Relaxed point defects in InZn4AsSe4 (P1)

Each is one defect in a periodic cell, named by the atoms that it adds and removes. Nearby atoms may have rearranged, and its site needn't be the most stable one. Unless it was free, the lattice is the bulk crystal's, which may come from another functional.

Cu in place of one Zn atom (As5CuIn5Se20Zn19, atomic moments summing to 0.7 μB), relaxed in r2SCAN+rVV10:
50
Lattice="5.7285 -6.4161 6.418 8.6011 0.0065 -6.4193 5.7363 6.4184 6.4137" pbc="T T T"
Zn 8.59 1.342 -2.539
Se 9.951 -0.673 -2.016
Zn 8.597 -2.642 -1.287
Zn 11.467 3.772 -1.294
As 13 2.047 -0.684
As 7.262 2.057 -0.69
In 5.779 0.089 -0.05
In 11.522 0.083 -0.042
Se 7.221 -1.997 0.684
Se 12.947 -2.013 0.679
Se 10.082 4.406 0.675
Zn 11.41 -3.88 1.279
Zn 8.517 2.55 1.275
Zn 14.271 2.558 1.271
Se 12.852 -5.782 2.004
Se 4.229 0.649 2.008
Se 9.956 0.638 2
Se 15.696 0.65 2.029
Zn 2.873 -1.333 2.581
Zn 8.619 -1.341 2.597
Zn 14.328 -1.319 2.59
Zn 11.489 5.093 2.579
Se 4.304 -3.204 3.228
Se 10.034 -3.236 3.207
Se 15.761 -3.19 3.207
Se 7.207 3.176 3.231
Se 12.911 3.217 3.203
Zn 8.595 -5.137 3.879
Zn 5.72 1.337 3.869
Zn 17.198 1.335 3.889
Zn 11.42 1.376 3.857
Se 7.079 -0.69 4.403
Se 12.779 -0.647 4.407
Se 9.973 5.672 4.411
Zn 5.743 -2.672 5.139
Zn 11.446 -2.643 5.125
Cu 8.558 3.832 5.111
As 7.28 -4.402 5.737
As 15.866 2.049 5.739
As 10.096 2.117 5.727
In 5.815 -6.383 6.383
In 8.625 0.111 6.375
In 14.385 0.079 6.376
Se 10.073 -1.981 7.09
Se 7.267 4.348 7.089
Zn 8.528 -3.859 7.695
Zn 11.389 2.58 7.699
Se 12.807 0.638 8.415
Zn 11.492 -1.379 9.009
Se 9.963 -0.69 10.819

Cu in place of one Zn atom (As5CuIn5Se20Zn19, charge +1), relaxed in r2SCAN+rVV10:
50
Lattice="5.7285 -6.4161 6.418 8.6011 0.0065 -6.4193 5.7363 6.4184 6.4137" pbc="T T T"
Zn 8.584 1.335 -2.553
Se 9.947 -0.686 -2.015
Zn 8.588 -2.652 -1.29
Zn 11.457 3.754 -1.286
As 7.264 2.046 -0.691
As 13.008 2.03 -0.686
In 5.77 0.077 -0.044
In 11.513 0.076 -0.039
Se 7.227 -2.005 0.683
Se 12.944 -2.02 0.686
Se 10.076 4.395 0.675
Zn 11.41 -3.887 1.276
Zn 8.511 2.544 1.281
Zn 14.285 2.558 1.259
Se 12.846 -5.795 1.995
Se 4.213 0.645 1.998
Se 9.951 0.628 2.009
Se 15.687 0.642 2.032
Zn 8.619 -1.357 2.601
Zn 2.87 -1.346 2.584
Zn 14.31 -1.32 2.602
Zn 11.484 5.084 2.576
Se 10.037 -3.26 3.213
Se 4.312 -3.217 3.231
Se 15.754 -3.193 3.215
Se 7.19 3.172 3.234
Se 12.921 3.213 3.193
Zn 11.43 1.389 3.836
Zn 8.581 -5.144 3.876
Zn 5.705 1.32 3.851
Zn 17.195 1.326 3.878
Se 7.077 -0.709 4.406
Se 12.76 -0.66 4.421
Se 9.969 5.622 4.424
Zn 11.433 -2.652 5.131
Cu 8.552 3.792 5.088
Zn 5.728 -2.681 5.153
As 7.283 -4.42 5.742
As 15.87 2.036 5.735
As 10.115 2.112 5.728
In 5.801 -6.4 6.38
In 8.594 0.124 6.378
In 14.379 0.069 6.374
Se 10.06 -1.97 7.076
Se 7.292 4.334 7.066
Zn 8.52 -3.852 7.7
Zn 11.399 2.576 7.704
Se 12.809 0.625 8.417
Zn 11.473 -1.375 8.996
Se 9.959 -0.71 10.819

Cu in place of one Zn atom (As10CuIn10Se40Zn39, charge -1), relaxed in r2SCAN+rVV10:
100
Lattice="-5.7412 -12.8376 0.0057 -11.4638 6.4093 6.4178 -2.8686 -6.415 -12.8316" pbc="T T T"
Se -7.244 -12.207 -10.815
Se -4.371 -5.784 -10.821
Zn -8.593 -14.19 -10.235
Zn -5.729 -7.757 -10.246
Se -12.908 -16.047 -9.608
Se -10.043 -9.63 -9.61
Se -4.304 -9.628 -9.607
Zn -8.631 -5.087 -8.958
Zn -2.878 -5.093 -8.951
Zn -11.505 -11.507 -8.931
Zn -5.753 -11.517 -8.945
Se -10.132 -13.521 -8.427
Se -12.993 -7.103 -8.43
Se -7.26 -7.1 -8.429
Zn -11.484 -15.487 -7.68
Zn -14.333 -9.078 -7.684
Zn -8.606 -9.074 -7.692
Zn -11.47 -2.652 -7.699
As -12.813 -10.808 -7.07
As -7.078 -10.802 -7.09
As -9.935 -4.376 -7.087
As -4.202 -4.375 -7.094
In -11.422 -6.34 -6.453
In -5.687 -6.338 -6.453
In -8.568 -12.762 -6.437
In -14.333 -12.75 -6.414
Se -7.138 -14.857 -5.728
Se -15.73 -8.454 -5.719
Se -9.995 -8.433 -5.735
Se -4.265 -8.436 -5.728
Se -12.863 -2.027 -5.732
Se -7.128 -2.007 -5.731
Zn -17.261 -10.349 -5.112
Zn -11.573 -10.277 -5.096
Zn -5.815 -10.298 -5.132
Zn -14.405 -3.883 -5.121
Zn -8.67 -3.866 -5.128
Zn -2.937 -3.886 -5.13
Se -15.828 -12.202 -4.357
Se -10.126 -12.205 -4.393
Se -12.97 -5.785 -4.398
Se -7.235 -5.78 -4.398
Zn -14.3 -7.793 -3.813
Zn -8.599 -7.755 -3.831
Zn -11.446 -1.316 -3.841
Zn -5.748 -1.348 -3.792
Se -12.923 -9.662 -3.184
Se -18.63 -9.643 -3.189
Se -7.178 -9.636 -3.199
Se -10.032 -3.208 -3.198
Se -4.294 -3.22 -3.201
Cu -14.324 -11.538 -2.572
Zn -8.645 -11.511 -2.522
Zn -11.484 -5.081 -2.53
Zn -5.752 -5.087 -2.519
Se -7.269 -13.523 -2.01
Se -15.859 -7.113 -2.016
Se -10.127 -7.102 -2.014
Se -4.396 -7.108 -2.008
Se -12.981 -0.689 -2.006
Se -7.284 -0.665 -2.033
Zn -17.175 -9.117 -1.253
Zn -11.494 -9.088 -1.311
Zn -5.747 -9.076 -1.276
Zn -2.876 -2.657 -1.273
Zn -14.325 -2.648 -1.276
Zn -8.574 -2.625 -1.289
As -9.859 2.022 -0.761
As -9.957 -10.802 -0.662
As -12.805 -4.383 -0.665
As -7.071 -4.376 -0.663
In -5.72 0.062 -0.082
In -14.284 -6.361 -0.044
In -8.557 -6.343 -0.037
In -11.381 0.129 -0.05
Se -12.864 -8.452 0.685
Se -7.136 -8.442 0.693
Se -9.994 -2.012 0.677
Se -4.263 -2.014 0.689
Zn -8.687 -10.305 1.287
Zn -11.532 -3.868 1.286
Zn -5.803 -3.877 1.294
Zn -8.719 2.527 1.251
Se -15.841 -5.792 2.014
Se -10.11 -5.788 2.02
Se -12.971 0.62 2.019
Se -7.236 0.638 2.004
Zn -17.201 -7.77 2.589
Zn -11.474 -7.764 2.584
Zn -14.323 -1.348 2.591
Zn -8.591 -1.332 2.574
Se -12.901 -3.222 3.223
Se -10.038 3.199 3.222
Zn -14.363 -5.099 3.892
Zn -11.496 1.325 3.888
Se -12.998 -7.109 4.399
As -15.676 -4.385 5.753
As -12.806 2.03 5.755
In -17.154 -6.358 6.378
In -14.278 0.053 6.385
